Relaxed structures: P6/mmm NbB2(0001) on P-3m1 Ta2C(0001)

1 cell of NbB2(0001) on 1 of Ta2C(0001), with [2-1-10] along [11-20]; the film is strained by +0.1% and +0.1% in the plane and +0.1% along its normal. The learned potential PET-MAD placed the film on the substrate, for up to three pairs of terminations. DFT then relaxed up to 6 Å on each side of the interface, with the rest of the substrate held and the rest of the film rigid, and the same atoms of each slab alone.

The interface (8 B, 3 C, 4 Nb and 6 Ta atoms), relaxed in r2SCAN+rVV10:
21
Lattice="3.1026 0 0 -1.5513 2.6869 0 0 0 40.32" pbc="T T F"
Ta 1.552 0.9 7.404
C 0.005 0.004 8.671
Ta 0.005 1.795 9.917
Ta 1.551 0.896 12.332
C 0 0 13.584
Ta 0 1.791 14.837
Ta 1.565 0.891 17.246
C -1.533 2.681 18.457
Ta 0.018 1.787 19.795
B 1.571 0.891 21.427
B -1.527 2.679 21.447
Nb 0.024 1.785 23.1
B -1.531 2.683 24.748
B 1.57 0.893 24.759
Nb 0.019 1.789 26.415
B 1.57 0.893 28.076
B -1.533 2.684 28.076
Nb 0.02 1.789 29.712
B 1.57 0.892 31.436
B -1.532 2.685 31.437
Nb 0.021 1.789 32.928

The strained slab of P6/mmm NbB2(0001) alone (8 B and 4 Nb atoms), relaxed in r2SCAN+rVV10:
12
Lattice="3.1026 0 0 -1.5513 2.6869 0 0 0 25.6" pbc="T T F"
B 0.012 0.006 7.08
B 1.566 0.901 7.08
Nb 0.013 1.797 8.743
B 0.011 0.007 10.357
B 1.567 0.9 10.357
Nb 0.014 1.797 12.022
B 0.014 0.006 13.683
B 1.565 0.901 13.683
Nb 0.015 1.797 15.319
B 0.014 0.006 17.044
B 1.565 0.901 17.043
Nb 0.016 1.798 18.535

The interface (8 B, 3 C, 4 Nb and 6 Ta atoms), relaxed in r2SCAN+rVV10:
21
Lattice="3.1026 0 0 -1.5513 2.6869 0 0 0 40.32" pbc="T T F"
Ta 1.552 0.9 7.026
C 0.005 0.004 8.293
Ta 0.005 1.795 9.538
Ta 1.551 0.896 11.954
C 0 0 13.206
Ta 0 1.791 14.458
Ta 1.566 0.885 16.889
C -1.543 2.68 18.139
Ta 0.006 1.785 19.385
Nb 1.567 0.882 21.827
B 0.014 1.779 23.4
B -1.538 2.675 23.375
Nb 1.562 0.885 25.071
B 0.015 1.778 26.717
B -1.537 2.673 26.717
Nb 1.566 0.882 28.378
B 0.014 1.776 30.035
B -1.537 2.671 30.035
Nb 1.565 0.879 31.705
B 0.013 1.773 33.335
B -1.537 2.67 33.335

The strained slab of P6/mmm NbB2(0001) alone (8 B and 4 Nb atoms), relaxed in r2SCAN+rVV10:
12
Lattice="3.1026 0 0 -1.5513 2.6869 0 0 0 25.6" pbc="T T F"
Nb 1.55 0.889 7.094
B -0.002 1.785 8.579
B 1.551 2.68 8.579
Nb 1.55 0.889 10.258
B -0.001 1.785 11.917
B 1.55 2.68 11.917
Nb 1.55 0.889 13.578
B -0.002 1.783 15.234
B 1.55 2.678 15.235
Nb 1.549 0.885 16.905
B -0.003 1.78 18.535
B 1.549 2.677 18.535
